Relaxed structures from a DFT study of these cases:
- MoO2Cl2 adsorbed on a full inhibitor layer of iodoethane (bound by EtI + H* → C2H5* + HI; 4.5 per nm²) on amorphous Al2O3 with 7.2 OH per nm²
- the reaction O-H* + MoO2Cl2 → O-MoO2Cl* + HCl at a full inhibitor layer of iodoethane (bound by EtI + H* → C2H5* + HI; 4.5 per nm²) on amorphous Al2O3 with 7.2 OH per nm²
- the reaction O-[C2H5]* + MoO2Cl2 → O-MoO2Cl* + [C2H5]Cl at a full inhibitor layer of iodoethane (bound by EtI + H* → C2H5* + HI; 4.5 per nm²) on amorphous Al2O3 with 7.2 OH per nm²
- MoO2Cl2 adsorbed on a full inhibitor layer of iodoethane (bound by EtI + H* → C2H5* + HI; 4.5 per nm²), less one molecule per cell, on amorphous Al2O3 with 7.2 OH per nm²
- the reaction O-H* + MoO2Cl2 → O-MoO2Cl* + HCl at a full inhibitor layer of iodoethane (bound by EtI + H* → C2H5* + HI; 4.5 per nm²), less one molecule per cell, on amorphous Al2O3 with 7.2 OH per nm²
- the reaction O-[C2H5]* + MoO2Cl2 → O-MoOCl2(O[C2H5])* at a full inhibitor layer of iodoethane (bound by EtI + H* → C2H5* + HI; 4.5 per nm²), less one molecule per cell, on amorphous Al2O3 with 7.2 OH per nm²

They can include metastable forms and reference structures, such as a clean host or a free molecule. Learned potentials proposed many of the starting structures, and made any amorphous part.

A slab (Al36C8Cl2H30MoO63), relaxed in r2SCAN+rVV10 with the first 52 atoms held:
140
Lattice="10.3634 0 0 -0.0736 10.699 0 0 0 27.5" pbc="T T F"
H 0.559 4.656 6
H 9.607 0.713 6.199
H 5.632 10.403 6.731
O 0.467 5.129 6.829
O 9.748 10.666 6.761
H 9.216 6.821 7.071
O 5.081 10.394 7.52
H 5.85 3.325 7.611
H 1.074 0.032 7.696
O 8.667 6.339 7.703
O 9.895 2.857 7.856
O 7.309 9.059 7.923
O 7.394 1.112 8.008
O 5.21 2.731 8.013
O 2.407 3.369 8.13
Al 9.449 4.684 8.081
Al 1.776 5.05 8.104
O 2.843 6.349 8.106
Al 8.641 10.293 8.097
O 1.708 0.529 8.281
Al 1.059 2.227 8.485
Al 5.694 1.061 8.626
O 7.882 4.029 8.639
O 9.609 8.793 8.656
Al 8.473 2.212 8.85
Al 5.698 9.097 8.78
Al 8.071 7.672 8.858
O 3.776 9.044 9.201
Al 3.864 3.176 9.336
O 0.419 4.942 9.326
O 9.387 0.712 9.424
Al 3.141 7.388 9.432
O 4.031 1.361 9.509
O 6.329 7.542 9.528
Al 2.936 10.63 9.5
O 5.972 10.427 9.972
Al 6.879 4.149 10.114
O 0.801 2.328 10.245
O 5.134 4.168 10.174
Al 10.305 8.272 10.16
O 1.593 7.613 10.329
O 9.011 7.104 10.36
O 7.605 2.534 10.503
O 2.728 4.054 10.619
Al 0.226 0.58 10.739
O 4.096 6.629 10.674
Al 0.954 4.024 10.781
O 1.936 10.629 10.955
O 7.274 5.504 11.122
Al 5.875 6.843 11.183
O 9.971 9.604 11.252
Al 4.009 4.947 11.604
Al 8.889 5.93 11.696
Al 5.922 10.134 11.67
O 10.066 4.552 11.966
Al 8.061 1.803 12.069
Al 1.98 7.264 12.075
O 9.807 1.367 12.208
O 6.344 8.421 12.193
O 7.133 0.417 12.455
O 2.469 5.646 12.56
O 5.225 5.95 12.609
O 4.414 10.508 12.613
O 0.272 7.428 12.669
Al 2.53 10.389 12.685
O 4.5 3.54 12.779
Al 10.059 9.128 12.891
O 2.718 8.531 13.074
O 7.599 3.08 13.172
O 2.313 1.386 13.37
O 8.62 5.923 13.51
O 0.85 10.21 13.558
Al 0.371 1.199 13.739
Al 3.487 2.565 13.849
Al 5.995 3.275 13.788
Al 9.702 4.369 13.821
Al 7.056 8.537 13.859
O 8.808 8.565 13.953
Al 5.143 0.114 14.261
Al 2.27 5.333 14.291
Al 5.127 6.137 14.303
O 0.324 2.92 14.366
O 5.038 1.853 14.521
Al 9.939 7.055 14.452
O 0.564 5.543 14.557
H 1.272 3.242 14.685
O 2.633 3.735 14.802
O 6.483 7.146 14.783
O 6.586 10.026 14.752
O 9.335 0.96 14.916
O 6.026 4.699 14.893
O 3.475 6.566 14.857
Al 2.797 8.284 14.918
Al 7.618 5.596 15.047
O 3.789 9.83 15.148
O 8.653 4.128 15.319
O 0.953 8.072 15.25
Al 8.03 0.051 15.737
Al 9.21 2.527 15.889
O 8.82 6.713 15.932
H 0.618 8.7 15.909
O 7.713 1.641 16.571
H 8.276 8.605 16.582
O 3.048 8.317 16.821
O 8.533 9.512 16.771
O 3.085 0.912 17.057
H 1.108 4.255 17.116
H 2.043 6.563 17.141
O 5.511 10.49 17.133
H 9.839 5.447 17.212
H 4.474 6.01 17.217
Mo 3.854 10.156 17.182
H 5.187 2.342 17.31
O 10.192 2.633 17.279
H 6.217 3.765 17.318
C 9.301 6.396 17.255
H 1.855 2.734 17.574
H 9.989 7.189 17.558
C 0.954 3.34 17.714
C 2.738 7.204 17.691
C 6.004 2.83 17.84
C 7.233 1.956 17.901
H 7.439 5.523 17.923
C 3.98 6.443 18.088
C 8.135 6.319 18.212
H 7.594 7.267 18.252
H 7.03 1.018 18.418
H 8.055 2.455 18.42
H 4.684 7.09 18.614
H 2.212 7.593 18.563
Cl 0.3 9.911 18.563
H 3.706 5.624 18.756
H 5.67 3.069 18.853
C 0.81 3.704 19.18
H 8.487 6.085 19.218
H 10.296 4.336 19.342
H 1.36 10.06 19.285
H 1.693 4.238 19.543
Cl 3.688 9.683 19.455
H 0.685 2.798 19.777

A slab (Al36C8ClH29MoO63), relaxed in r2SCAN+rVV10 with the first 52 atoms held:
138
Lattice="10.3634 0 0 -0.0736 10.699 0 0 0 27.5" pbc="T T F"
H 0.559 4.656 6
H 9.607 0.713 6.199
H 5.632 10.403 6.731
O 0.467 5.129 6.829
O 9.748 10.666 6.761
H 9.216 6.821 7.071
O 5.081 10.394 7.52
H 5.85 3.325 7.611
H 1.074 0.032 7.696
O 8.667 6.339 7.703
O 9.895 2.857 7.856
O 7.309 9.059 7.923
O 7.394 1.112 8.008
O 5.21 2.731 8.013
O 2.407 3.369 8.13
Al 9.449 4.684 8.081
Al 1.776 5.05 8.104
O 2.843 6.349 8.106
Al 8.641 10.293 8.097
O 1.708 0.529 8.281
Al 1.059 2.227 8.485
Al 5.694 1.061 8.626
O 7.882 4.029 8.639
O 9.609 8.793 8.656
Al 8.473 2.212 8.85
Al 5.698 9.097 8.78
Al 8.071 7.672 8.858
O 3.776 9.044 9.201
Al 3.864 3.176 9.336
O 0.419 4.942 9.326
O 9.387 0.712 9.424
Al 3.141 7.388 9.432
O 4.031 1.361 9.509
O 6.329 7.542 9.528
Al 2.936 10.63 9.5
O 5.972 10.427 9.972
Al 6.879 4.149 10.114
O 0.801 2.328 10.245
O 5.134 4.168 10.174
Al 10.305 8.272 10.16
O 1.593 7.613 10.329
O 9.011 7.104 10.36
O 7.605 2.534 10.503
O 2.728 4.054 10.619
Al 0.226 0.58 10.739
O 4.096 6.629 10.674
Al 0.954 4.024 10.781
O 1.936 10.629 10.955
O 7.274 5.504 11.122
Al 5.875 6.843 11.183
O 9.971 9.604 11.252
Al 4.009 4.947 11.604
Al 8.892 5.932 11.698
Al 5.918 10.134 11.676
O 10.065 4.551 11.964
Al 8.059 1.797 12.066
Al 1.974 7.265 12.077
O 9.806 1.37 12.199
O 6.337 8.422 12.197
O 7.131 0.41 12.472
O 2.467 5.648 12.558
O 5.222 5.952 12.611
O 4.415 10.495 12.638
O 0.258 7.417 12.655
Al 2.529 10.386 12.682
O 4.509 3.535 12.761
Al 10.06 9.121 12.891
O 2.705 8.534 13.084
O 7.605 3.079 13.164
O 2.322 1.383 13.372
O 8.614 5.915 13.512
O 0.847 10.217 13.549
Al 0.386 1.213 13.719
Al 3.502 2.565 13.837
Al 6 3.272 13.775
Al 9.699 4.36 13.819
Al 7.042 8.524 13.867
O 8.794 8.562 13.94
Al 5.15 0.106 14.29
O 0.341 2.927 14.35
Al 2.266 5.335 14.289
Al 5.115 6.131 14.307
Al 9.92 7.043 14.449
O 5.052 1.851 14.498
O 0.559 5.539 14.558
H 1.283 3.251 14.664
O 2.655 3.741 14.787
O 6.477 7.132 14.786
O 6.596 10.007 14.805
O 9.354 0.975 14.888
O 6.015 4.689 14.888
O 3.465 6.569 14.861
Al 2.772 8.285 14.931
Al 7.605 5.584 15.047
O 0.907 8.086 15.219
O 3.842 9.787 15.212
O 8.636 4.108 15.309
Al 8.04 10.693 15.692
H 0.521 8.74 15.827
Al 9.143 2.506 15.89
O 8.814 6.68 15.94
O 7.655 1.556 16.514
H 8.42 8.655 16.725
O 8.818 9.528 16.689
O 2.929 8.296 16.818
H 1.723 2.231 16.915
O 4.028 0.946 17.081
H 1.993 6.494 17.071
H 5.511 3.022 17.207
H 1.328 3.917 17.212
H 9.729 5.339 17.231
C 9.328 6.358 17.248
O 10.09 2.61 17.311
H 4.446 6.086 17.339
Mo 4.035 9.961 17.271
C 1.084 2.887 17.525
H 10.141 7.055 17.461
O 5.651 9.547 17.529
H 6.99 3.896 17.66
C 2.611 7.173 17.665
C 7.14 1.767 17.853
C 6.347 3.049 17.906
H 7.377 5.869 18.043
H 6.523 0.91 18.112
C 3.85 6.471 18.168
C 8.236 6.502 18.284
H 7.884 7.532 18.366
H 7.997 1.801 18.53
H 2.008 7.546 18.495
H 3.556 5.625 18.793
H 4.469 7.14 18.768
H 5.957 3.202 18.915
C 1.442 2.703 18.985
H 2.508 2.883 19.144
H 1.216 1.683 19.303
H 8.607 6.187 19.262
Cl 3.081 9.815 19.36
H 0.868 3.391 19.611
